Relaxed point defects in NiBi3 (Im-3)

Each is one defect in a periodic cell, named by the atoms that it adds and removes. Nearby atoms may have rearranged, and its site needn't be the most stable one. Unless it was free, the lattice is the bulk crystal's, which may come from another functional.

One Ni vacancy (Bi36Ni11), relaxed in r2SCAN+rVV10:
47
Lattice="0 -9.5315 0 0 0 9.5315 -14.2973 23.8288 -14.2973" pbc="T T T"
Ni -11.914 11.914 -11.914
Bi -14.247 15.902 -11.197
Bi -12.635 19.007 -11.135
Bi -11.141 15.951 -9.576
Bi -11.073 12.707 -9.529
Bi -12.688 19.064 -8.01
Bi -14.293 15.838 -7.931
Ni -11.914 11.914 -7.149
Ni -11.914 16.68 -7.149
Bi -9.536 7.99 -6.367
Bi -9.526 11.074 -6.383
Bi -7.921 4.767 -6.315
Bi -11.141 14.296 -6.287
Bi -6.285 1.615 -4.774
Bi -6.348 7.942 -4.76
Bi -12.756 20.653 -4.768
Bi -12.687 17.409 -4.721
Bi -7.968 4.756 -3.234
Bi -9.531 11.052 -3.163
Bi -11.194 14.353 -3.162
Bi -9.582 7.927 -3.1
Ni -2.398 -2.381 -2.373
Ni -7.143 2.39 -2.391
Ni -2.378 2.379 -2.37
Ni -7.145 7.143 -2.388
Bi -4.759 3.227 -1.611
Bi -4.773 6.3 -1.603
Bi -6.4 9.527 -1.552
Bi -3.16 0.002 -1.532
Bi -1.482 -6.372 -0.003
Bi -1.538 -3.167 0.008
Bi -8.05 6.372 0.003
Bi -7.993 12.698 -0.008
Bi -6.372 9.53 1.532
Bi -3.131 0.004 1.552
Bi -4.759 3.232 1.603
Bi -4.772 6.305 1.611
Ni -2.389 -2.39 2.391
Ni -7.133 2.381 2.373
Ni -2.387 2.389 2.388
Ni -7.154 7.153 2.37
Bi -1.564 -4.756 3.234
Bi -0.001 -1.521 3.163
Bi -3.246 -1.615 4.774
Bi -3.184 1.589 4.76
Bi -1.61 -4.767 6.315
Bi -0.006 -1.542 6.383

One Bi vacancy (Bi35Ni12), relaxed in r2SCAN+rVV10:
47
Lattice="0 -9.5315 0 0 0 9.5315 -14.2973 23.8288 -14.2973" pbc="T T T"
Ni -11.976 11.897 -11.882
Bi -12.725 19.026 -11.073
Bi -11.114 12.673 -9.52
Bi -11.198 15.895 -9.548
Bi -12.692 19.049 -7.984
Ni -11.913 11.897 -7.125
Ni -7.179 11.917 -7.14
Ni -11.921 16.672 -7.097
Bi -9.515 7.99 -6.368
Bi -7.922 4.774 -6.293
Bi -9.525 11.063 -6.342
Bi -11.155 14.289 -6.286
Bi -6.231 1.618 -4.768
Bi -6.282 7.933 -4.764
Bi -12.765 17.395 -4.722
Bi -12.772 20.637 -4.739
Bi -7.932 4.772 -3.21
Bi -9.462 8.022 -3.164
Bi -11.21 14.307 -3.203
Bi -9.535 11.092 -3.144
Ni -2.385 -2.4 -2.359
Ni -7.146 2.391 -2.393
Ni -7.118 7.151 -2.375
Ni -11.781 16.729 -2.401
Ni -2.377 2.374 -2.331
Bi -4.782 3.224 -1.602
Bi -4.773 6.297 -1.576
Bi -3.142 -0.008 -1.52
Bi -6.375 9.54 -1.527
Bi -1.532 -6.433 0.044
Bi -1.526 -3.192 0.027
Bi -8.066 6.384 -0.002
Bi -8.016 12.698 0.002
Bi -3.088 0.009 1.563
Bi -4.835 3.256 1.601
Bi -4.762 6.327 1.621
Bi -6.365 9.538 1.556
Ni -2.321 -2.4 2.415
Ni -2.517 2.432 2.365
Ni -7.151 7.157 2.373
Bi 0 -1.19 3.137
Bi -1.573 -4.803 3.224
Bi -3.099 1.598 4.749
Bi -3.183 -1.624 4.777
Bi 0 -7.99 6.314
Bi -1.605 -4.779 6.313
Bi 0 -1.528 6.383
